Relaxed point defects in CuGaS2 (P-4m2)

Each is one defect in a periodic cell, named by the atoms that it adds and removes. Nearby atoms may have rearranged, and its site needn't be the most stable one. Unless it was free, the lattice is the bulk crystal's, which may come from another functional.

Cu in place of one S atom (Cu13Ga12S23, charge -2, atomic moments summing to 0.6 μB), loosely relaxed in r2SCAN:
48
Lattice="-3.7179 -7.4358 -5.3689 3.7179 -7.4358 5.3689 -7.4358 3.7179 5.3689" pbc="T T T"
Ga -5.434 -5.595 -3.017
Ga -1.843 -9.21 -2.616
S -5.578 -3.759 -1.359
S -1.935 -11.122 -1.316
S -5.58 -7.419 -1.325
S -1.804 -7.4 -1.281
S -1.807 -3.748 -1.306
Cu -3.709 -3.697 -0.055
Cu -3.707 -7.457 -0.026
Cu -7.396 -7.42 0.033
Cu -7.367 -3.717 0.039
Cu 0.016 -3.684 0.042
Cu 0.025 -7.466 0.051
Cu 0.075 -13.048 0.924
S -3.688 -5.566 1.294
S 0.015 -5.571 1.341
S -7.239 -1.863 1.348
S -3.648 -1.878 1.338
S -3.769 -9.281 1.355
S -0.057 -9.333 1.354
S -7.415 -5.573 1.381
S 0.013 -1.823 1.365
Ga -9.376 -1.86 2.442
Ga 1.792 -9.367 2.742
Ga -1.92 -9.343 2.736
Ga -1.857 -5.571 2.681
Ga 1.855 -5.573 2.744
Ga -5.521 -5.549 2.694
Ga -5.486 -1.851 2.713
Ga -1.843 -1.817 2.743
Ga -5.599 -9.292 2.752
S -1.883 -7.432 4.028
S -1.877 -3.717 4.049
S -5.544 -11.16 4.096
S 1.766 -7.463 4.051
S -5.546 -7.411 4.086
S -5.541 -3.713 4.089
S -5.549 -0.001 4.097
Cu -7.486 3.417 5.133
Cu -7.472 -7.197 5.172
Cu -3.688 -7.438 5.435
Cu -0.066 -7.439 5.417
Cu -3.704 -3.715 5.434
Cu -0.053 -3.717 5.426
S -3.791 -5.569 6.75
S -0.173 -5.58 6.689
S -3.721 -1.844 6.748
Ga -1.91 -5.593 8.082

Cu in place of one Ga atom (Cu13Ga11S24, charge -2), relaxed in r2SCAN:
48
Lattice="-3.7179 -7.4358 -5.3689 3.7179 -7.4358 5.3689 -7.4358 3.7179 5.3689" pbc="T T T"
Cu -3.738 -7.419 -5.345
Ga -5.513 -5.574 -2.76
Cu -1.859 -5.578 -2.679
Ga -1.863 -9.228 -2.619
S -1.861 -11.156 -1.329
S -5.576 -7.422 -1.333
S -1.853 -7.429 -1.318
S -5.579 -3.733 -1.344
S -1.853 -3.722 -1.327
Cu -0.01 -11.176 0.017
Cu -0.012 -7.458 -0.014
Cu -7.433 -7.436 0
Cu -3.696 -7.449 -0.015
Cu -7.419 -3.705 0.018
Cu -3.699 -3.696 -0.029
Cu -0.018 -3.689 -0.019
S 0.016 -13.014 1.327
S -3.731 -9.297 1.34
S 0.01 -9.3 1.331
S -7.443 -5.581 1.334
S -3.73 -5.572 1.31
S 0.008 -5.571 1.3
S -7.449 -1.862 1.326
S -3.713 -1.856 1.332
S 0.01 -1.857 1.34
Ga -1.854 -5.575 2.649
Ga -5.641 -1.848 2.62
Ga 1.85 -9.356 2.747
Ga -5.58 -9.3 2.713
Ga -1.842 -9.312 2.679
Ga -5.586 -5.564 2.687
Ga 1.84 -5.571 2.693
Ga -1.851 -1.839 2.674
S -1.857 -7.427 4.019
S 1.856 -7.426 4.034
S -5.57 -3.703 4.037
S -1.855 -3.72 4.03
S -5.574 -0.003 4.041
S -5.583 -11.159 4.063
S -5.572 -7.428 4.052
Cu -3.693 -7.457 5.39
Cu -0.001 -7.436 5.366
Cu -3.715 -3.721 5.37
Cu 0.001 -3.723 5.375
S -3.732 -5.576 6.699
S -0.03 -5.579 6.703
S -3.72 -1.86 6.705
Ga -1.882 -5.578 8.063

Cu in place of one Ga atom (Cu13Ga11S24, charge -1, atomic moments summing to 0.9 μB), relaxed in r2SCAN:
48
Lattice="-3.7179 -7.4358 -5.3689 3.7179 -7.4358 5.3689 -7.4358 3.7179 5.3689" pbc="T T T"
Cu -3.738 -7.421 -5.344
Ga -5.534 -5.579 -2.742
Cu -1.866 -5.574 -2.692
Ga -1.859 -9.227 -2.637
S -1.86 -11.15 -1.333
S -5.575 -7.426 -1.331
S -1.86 -7.413 -1.317
S -5.563 -3.73 -1.343
S -1.852 -3.737 -1.32
Cu -3.713 -11.158 0.004
Cu -0.011 -11.178 0.021
Cu -3.693 -7.454 -0.011
Cu -0.028 -7.46 -0.007
Cu -7.437 -7.431 0.001
Cu -7.412 -3.698 0.013
Cu -3.689 -3.705 -0.011
Cu -0.025 -3.691 -0.004
S 0.011 -13.017 1.324
S -3.728 -9.298 1.334
S 0.009 -9.304 1.323
S -7.442 -5.573 1.33
S -3.732 -5.58 1.316
S 0.013 -5.575 1.306
S -7.451 -1.857 1.326
S -3.719 -1.858 1.326
S 0.001 -1.852 1.338
Ga -5.636 -1.848 2.629
Ga 1.863 -9.358 2.733
Ga -5.58 -9.295 2.703
Ga -1.85 -9.308 2.683
Ga -5.588 -5.561 2.688
Ga -1.858 -5.572 2.658
Ga 1.858 -5.575 2.687
Ga -1.869 -1.844 2.683
S -5.574 -7.428 4.049
S -1.849 -7.428 4.019
S 1.856 -7.437 4.031
S -5.576 -3.702 4.04
S -1.855 -3.72 4.034
S -5.578 -0.002 4.043
S -5.578 -11.151 4.059
Cu -3.698 -7.455 5.382
Cu 0.004 -7.434 5.371
Cu -3.721 -3.725 5.37
S -3.723 -5.58 6.697
S -0.025 -5.577 6.697
S -3.714 -1.859 6.695
Ga -1.872 -5.578 8.065

Ga in place of one S atom (Cu12Ga13S23, charge +3), relaxed in r2SCAN:
48
Lattice="-3.7179 -7.4358 -5.3689 3.7179 -7.4358 5.3689 -7.4358 3.7179 5.3689" pbc="T T T"
Ga -5.772 -5.595 -2.673
Ga -1.822 -9.282 -2.626
S -1.936 -11.184 -1.292
S -5.608 -7.419 -1.28
S -1.814 -7.442 -1.252
S -5.573 -3.759 -1.305
S -1.801 -3.755 -1.258
Cu -3.712 -7.448 -0.02
Cu -3.699 -3.733 -0.013
Cu 0.051 -7.524 0.097
Cu -7.386 -3.75 0.065
Cu 0.054 -3.665 0.102
Ga 0.024 -13.054 1.226
S -3.744 -9.31 1.324
S -3.725 -5.597 1.332
S -0.006 -5.597 1.341
S -7.303 -1.884 1.342
S -3.698 -1.878 1.329
S -0.02 -9.414 1.387
S -7.424 -5.605 1.378
S -0.002 -1.785 1.409
Ga 1.868 -9.362 2.726
Ga -5.578 -9.317 2.69
Ga -1.926 -9.326 2.715
Ga -5.551 -5.59 2.712
Ga -1.882 -5.583 2.692
Ga 1.852 -5.602 2.689
Ga -9.103 -1.887 2.727
Ga -5.494 -1.891 2.739
Ga -1.904 -1.849 2.74
S -1.869 -7.456 4.04
S -5.516 -11.17 4.082
S -5.528 -7.484 4.097
S 1.799 -7.463 4.07
S -5.573 -3.753 4.093
S -1.888 -3.724 4.056
S -5.566 -0.027 4.092
Cu -7.453 -7.264 5.171
Cu -7.44 3.465 5.169
Cu -3.671 -7.476 5.403
Cu -0.058 -7.454 5.385
Cu -3.719 -3.753 5.391
Cu -0.079 -3.741 5.39
Cu -3.737 -0.032 5.432
S -3.752 -5.605 6.714
S -0.126 -5.595 6.68
S -3.721 -1.902 6.732
Ga -1.927 -5.627 8.086

Ga in place of one S atom (Cu12Ga13S23, charge -1), relaxed in r2SCAN:
48
Lattice="-3.7179 -7.4358 -5.3689 3.7179 -7.4358 5.3689 -7.4358 3.7179 5.3689" pbc="T T T"
Ga -1.858 -9.208 -2.664
Ga -5.475 -5.579 -2.714
Ga -1.949 -5.565 -2.697
S -1.952 -11.125 -1.392
S -5.619 -3.701 -1.253
S -5.609 -7.454 -1.24
S -1.795 -7.451 -1.242
S -1.805 -3.685 -1.246
Cu -3.703 -7.455 -0.006
Cu -3.714 -3.676 -0.018
Cu 0.047 -7.534 0.083
Cu -7.455 -7.432 0.059
Cu -7.45 -3.667 0.083
Cu 0.033 -3.626 0.091
Ga 0.012 -13.011 1.028
S -0.027 -9.453 1.314
S -3.717 -9.311 1.321
S -3.694 -5.561 1.29
S 0.008 -5.58 1.289
S -0.007 -1.71 1.331
S -7.433 -5.562 1.353
S -3.688 -1.854 1.359
S -7.351 -1.839 1.411
Ga -1.887 -9.357 2.719
Ga 1.834 -9.376 2.69
Ga -5.561 -9.303 2.688
Ga -1.849 -5.578 2.665
Ga 1.845 -5.583 2.68
Ga -5.535 -5.539 2.661
Ga -5.534 -1.844 2.724
Ga -1.863 -1.806 2.737
S -5.521 -11.177 4.017
S 1.748 -7.474 3.979
S -5.492 -7.409 4.003
S -1.852 -7.445 4.01
S -1.845 -3.722 4.03
S -5.548 -3.726 4.073
S -5.57 0.016 4.089
Cu -7.449 -7.311 5.058
Cu -3.669 -7.469 5.406
Cu -0.043 -7.436 5.408
Cu -0.025 -3.761 5.415
Cu -3.686 -3.722 5.384
S -3.752 -5.582 6.701
S -0.067 -5.6 6.72
S -3.717 -1.869 6.725
Ga -1.876 -5.609 8.034
Cu -3.759 -3.86 10.443

Ga in place of one S atom (Cu12Ga13S23, charge -3), relaxed in r2SCAN:
48
Lattice="-3.7179 -7.4358 -5.3689 3.7179 -7.4358 5.3689 -7.4358 3.7179 5.3689" pbc="T T T"
Ga -2.084 -5.562 -2.812
Ga -5.339 -5.524 -2.832
Ga -1.896 -9.245 -2.672
S -1.888 -11.113 -1.324
S -1.821 -7.453 -1.287
S -5.592 -7.425 -1.276
S -1.811 -3.695 -1.302
S -5.622 -3.646 -1.26
Cu -3.708 -3.645 -0.055
Cu -3.73 -11.161 0.049
Cu -3.704 -7.462 -0.002
Cu -7.432 -7.421 0.043
Cu -7.464 -3.67 0.067
Ga 0.018 -13.128 0.865
S -3.603 -5.531 1.242
S -0.062 -9.276 1.333
S -0.041 -2.003 1.343
S -3.758 -9.283 1.375
S -7.453 -5.552 1.354
S 0.059 -5.635 1.367
S -7.378 -1.821 1.385
S -3.681 -1.839 1.354
Ga -5.489 -5.555 2.627
Ga -1.89 -9.3 2.735
Ga 1.799 -9.348 2.682
Ga -1.821 -5.544 2.677
Ga -5.554 -1.83 2.681
Ga -1.85 -1.797 2.733
Ga -5.597 -9.293 2.785
Ga 1.881 -5.591 2.781
S -5.571 -11.224 4.032
S 1.839 -7.518 4.031
S -1.872 -7.394 4.04
S -5.527 -3.688 4.04
S -5.589 -7.373 4.055
S -1.86 -3.7 4.059
S -5.558 0.015 4.055
Cu -7.449 -7.309 5.305
Cu -7.388 -3.756 5.332
Cu -7.441 3.397 5.287
Cu -3.723 -7.442 5.385
Cu -0.009 -7.424 5.374
Cu -3.705 -3.686 5.415
Cu -7.408 -0.118 5.369
S -3.767 -5.566 6.697
S -0.054 -5.588 6.701
S -3.718 -1.837 6.758
Ga -1.868 -5.585 8.009

Ga in place of one S atom (Cu12Ga13S23, charge -2, atomic moments summing to 0.6 μB), relaxed in r2SCAN:
48
Lattice="-3.7179 -7.4358 -5.3689 3.7179 -7.4358 5.3689 -7.4358 3.7179 5.3689" pbc="T T T"
Ga -5.393 -5.558 -2.773
Ga -2.032 -5.574 -2.765
Ga -1.87 -9.23 -2.656
S -1.913 -11.116 -1.353
S -5.599 -7.454 -1.26
S -1.81 -7.452 -1.262
S -5.613 -3.678 -1.266
S -1.811 -3.699 -1.275
Cu -3.705 -7.46 -0.002
Cu -7.441 -7.435 0.048
Cu -3.709 -3.671 -0.035
Cu -7.453 -3.671 0.059
Ga 0.012 -13.038 0.924
S -0.035 -9.317 1.329
S -7.438 -5.559 1.346
S -3.676 -5.553 1.283
S 0.019 -5.599 1.337
S -3.678 -1.852 1.349
S -0.011 -1.876 1.346
S -3.733 -9.297 1.353
S -7.368 -1.837 1.39
Ga -5.531 -5.542 2.641
Ga 1.817 -9.36 2.697
Ga -5.583 -9.302 2.726
Ga -1.877 -9.324 2.727
Ga -1.849 -5.57 2.681
Ga 1.852 -5.587 2.74
Ga -5.542 -1.841 2.684
Ga -1.853 -1.815 2.737
S -5.552 -11.201 4.023
S 1.803 -7.49 4.015
S -5.535 -7.382 4.008
S -1.867 -7.423 4.036
S -5.536 -3.713 4.046
S -1.859 -3.72 4.05
S -5.561 0.003 4.067
Cu -7.439 -7.264 5.193
Cu -7.456 3.485 5.211
Cu -3.707 -7.453 5.397
Cu -0.02 -7.429 5.388
Cu -7.383 -3.756 5.379
Cu -3.704 -3.71 5.406
Cu -0.019 -3.736 5.414
Cu -7.405 -0.021 5.404
S -3.76 -5.578 6.706
S -0.052 -5.593 6.707
S -3.73 -1.857 6.745
Ga -1.86 -5.603 8.018

Ga in place of one Cu atom (Cu11Ga13S24, charge +2), loosely relaxed in r2SCAN:
48
Lattice="-3.7179 -7.4358 -5.3689 3.7179 -7.4358 5.3689 -7.4358 3.7179 5.3689" pbc="T T T"
Ga -5.666 -5.588 -2.646
S -1.874 -11.133 -1.321
S -5.567 -7.441 -1.318
S -1.861 -7.441 -1.312
S -5.58 -3.725 -1.325
S -1.878 -3.733 -1.326
Cu -3.716 -7.443 0.014
Cu -7.423 -3.723 0.019
Cu -3.731 -3.732 0.005
S -0.013 -13.002 1.313
S -3.723 -9.301 1.325
S -0.012 -9.299 1.323
S -7.416 -5.587 1.314
S -3.708 -5.583 1.316
S 0.006 -5.58 1.319
S -7.43 -1.855 1.31
S -3.733 -1.864 1.302
S -0.005 -1.869 1.305
Ga -5.578 -9.202 2.648
Ga -1.872 -9.288 2.694
Ga -9.215 -5.559 2.706
Ga -5.549 -5.56 2.681
Ga -1.862 -5.573 2.679
Ga -9.223 -1.879 2.715
Ga -5.576 -1.875 2.685
Ga -1.944 -1.855 2.711
S -5.564 -11.148 4.048
S -1.835 -7.429 4.042
S 1.852 -7.433 4.043
S -5.575 -3.717 4.045
S -1.843 -3.71 4.034
S -5.561 -7.415 4.056
S -5.568 -0.015 4.051
Cu -7.437 -7.422 5.34
Cu -3.704 -3.723 5.339
Cu -7.443 -0.017 5.339
Cu -3.69 -7.436 5.357
Cu -0.001 -7.431 5.389
Cu -7.429 -3.723 5.367
Cu -0.008 -3.711 5.372
Cu -3.71 -0.012 5.368
S -3.723 -5.571 6.67
S -0.03 -5.566 6.685
S -3.711 -1.874 6.678
Ga -1.889 -5.653 8.025
Ga -5.577 -5.649 8.001
Ga -5.565 -1.777 8.005
Ga -3.714 -3.716 10.73

One Cu vacancy (Cu23Ga24S48, charge -1), relaxed in r2SCAN:
95
Lattice="0 7.4358 10.7378 7.4358 -11.1536 0 7.4358 11.1536 0" pbc="T T T"
Cu 7.435 -7.49 0.037
Cu 3.708 -3.712 0.004
Cu 7.435 -3.726 0.006
Cu 11.161 -3.713 0.003
Cu 3.71 3.709 0.002
Cu 7.435 3.722 0.004
Cu 11.158 3.708 0.003
Cu 7.437 7.491 0.037
S 7.44 -9.368 1.306
S 7.436 -5.589 1.322
S 3.702 -1.85 1.324
S 7.436 -1.862 1.328
S 11.17 -1.851 1.323
S 3.705 1.848 1.321
S 11.167 1.849 1.322
S 7.436 1.858 1.324
S 3.72 5.576 1.32
S 7.437 5.588 1.318
S 11.156 5.575 1.32
S 7.437 9.37 1.306
Ga 5.578 -5.587 2.688
Ga 9.294 -5.588 2.686
Ga 5.558 -1.86 2.676
Ga 9.312 -1.862 2.676
Ga 1.811 1.853 2.665
Ga 5.56 1.857 2.673
Ga 9.31 1.858 2.673
Ga 13.063 1.853 2.662
Ga 5.579 5.582 2.684
Ga 9.294 5.582 2.684
Ga 5.628 9.297 2.667
Ga 9.243 9.295 2.668
S 5.578 -3.721 4.042
S 9.288 -3.722 4.041
S 5.576 0 4.041
S 9.287 0 4.04
S 1.859 3.711 4.047
S 5.578 3.715 4.042
S 9.29 3.716 4.043
S 13.007 3.709 4.046
S 5.569 7.433 4.046
S 9.297 7.431 4.048
S 5.567 11.152 4.047
S 9.297 11.151 4.048
Cu 7.434 -3.722 5.378
Cu 3.719 -0.003 5.37
Cu 7.433 0 5.37
Cu 11.148 -0.002 5.369
Cu 3.72 3.711 5.371
Cu 7.435 3.716 5.375
Cu 11.151 3.713 5.372
Cu 3.712 7.432 5.373
Cu 7.434 7.433 5.37
Cu 11.158 7.432 5.375
Cu 7.434 11.148 5.367
Cu 7.434 14.867 5.37
S 7.438 -5.587 6.695
S 7.436 -1.854 6.693
S 3.721 1.855 6.695
S 7.437 1.86 6.699
S 11.152 1.856 6.695
S 3.717 5.57 6.693
S 7.437 5.578 6.7
S 11.156 5.571 6.694
S 3.714 9.297 6.694
S 7.436 9.292 6.7
S 11.161 9.295 6.694
S 7.436 13.006 6.695
Ga 5.581 -1.913 8.08
Ga 9.291 -1.915 8.077
Ga 5.576 1.838 8.064
Ga 9.297 1.837 8.065
Ga 1.857 5.625 8.078
Ga 5.569 5.573 8.055
Ga 9.304 5.574 8.056
Ga 13.017 5.62 8.076
Ga 5.568 9.291 8.054
Ga 9.304 9.289 8.052
Ga 5.577 13.027 8.06
Ga 9.294 13.027 8.059
S 5.583 -0.015 9.418
S 9.283 -0.019 9.415
S 5.572 3.708 9.418
S 9.294 3.709 9.417
S 1.777 7.431 9.439
S 5.565 7.431 9.418
S 9.301 7.432 9.42
S 13.087 7.428 9.432
S 5.573 11.156 9.414
S 9.293 11.154 9.412
S 5.584 14.879 9.416
S 9.284 14.88 9.414
Cu 3.665 7.435 10.7
Cu 7.434 7.431 10.735
Cu 11.204 7.434 10.702
